Relaxed structures: I4/mmm Ba2ZrO4(001) on F-43m GaAs(110)

4 cells of Ba2ZrO4(001) on 3 of GaAs(110), with [1-10] along [001]; the film is strained by +1.3% and −4.5% in the plane and +1.4% along its normal. The learned potential PET-MAD placed the film on the substrate, for up to three pairs of terminations. DFT then relaxed up to 6 Å on each side of the interface, with the rest of the substrate held and the rest of the film rigid, and the same atoms of each slab alone.

The strained slab of I4/mmm Ba2ZrO4(001) alone (24 Ba, 48 O and 12 Zr atoms), relaxed in r2SCAN+rVV10:
84
Lattice="0 5.6497 0 -11.9848 0 0 0 0 32" pbc="T T F"
O -8.373 2.633 7.092
O -2.387 2.635 7.093
Ba -11.551 2.659 7.144
Ba -5.553 2.659 7.146
O -11.632 5.469 7.092
Ba -8.433 5.484 7.142
O -5.633 5.47 7.094
Ba -2.447 5.484 7.145
O -10.201 1.442 9.113
O -4.207 1.44 9.118
O -9.799 4.266 9.107
O -3.809 4.264 9.113
O -7.202 1.03 9.229
O -1.21 1.03 9.229
Zr -8.502 2.647 9.17
Zr -2.509 2.647 9.174
O -6.805 3.856 9.223
O -0.813 3.856 9.223
Zr -11.496 5.473 9.171
Zr -5.503 5.473 9.174
Ba -11.482 2.635 11.241
Ba -5.492 2.635 11.241
Ba -8.521 5.46 11.241
Ba -2.527 5.46 11.242
O -8.567 2.651 11.327
O -2.572 2.651 11.329
O -11.432 5.47 11.327
O -5.441 5.471 11.329
O -11.499 2.638 13.883
O -5.507 2.638 13.883
O -8.503 5.463 13.883
O -2.51 5.463 13.883
Ba -8.502 2.64 14
Ba -2.509 2.64 14
Ba -11.498 5.465 14
Ba -5.506 5.465 14
O -10.002 1.227 16.019
O -7.003 1.225 16.022
O -4.009 1.227 16.019
O -1.01 1.225 16.022
Zr -11.499 2.639 16.021
Zr -5.506 2.639 16.021
O -9.999 4.05 16.022
O -4.006 4.05 16.022
O -7.005 4.052 16.019
O -1.013 4.052 16.019
Zr -8.503 5.464 16.021
Zr -2.51 5.464 16.021
Ba -8.501 2.641 18.041
Ba -2.509 2.641 18.041
Ba -11.498 5.466 18.041
Ba -5.505 5.466 18.041
O -11.499 2.64 18.159
O -5.507 2.64 18.159
O -8.503 5.465 18.159
O -2.51 5.465 18.159
O -8.505 2.642 20.668
O -2.513 2.642 20.668
O -11.501 5.467 20.668
O -5.509 5.467 20.668
Ba -11.5 2.642 20.791
Ba -5.508 2.642 20.791
Ba -8.504 5.467 20.791
Ba -2.512 5.467 20.791
O -10.002 1.227 22.829
O -7.012 1.223 22.827
O -4.009 1.227 22.829
O -1.02 1.223 22.827
Zr -8.504 2.64 22.831
Zr -2.511 2.64 22.831
O -10.008 4.048 22.827
O -4.016 4.048 22.827
O -7.006 4.052 22.829
O -1.013 4.052 22.829
Zr -11.5 5.465 22.831
Zr -5.507 5.465 22.831
Ba -11.491 2.644 24.824
Ba -5.498 2.644 24.824
Ba -8.495 5.469 24.824
Ba -2.502 5.469 24.824
O -8.508 2.639 24.916
O -2.516 2.639 24.916
O -11.505 5.464 24.916
O -5.512 5.464 24.916
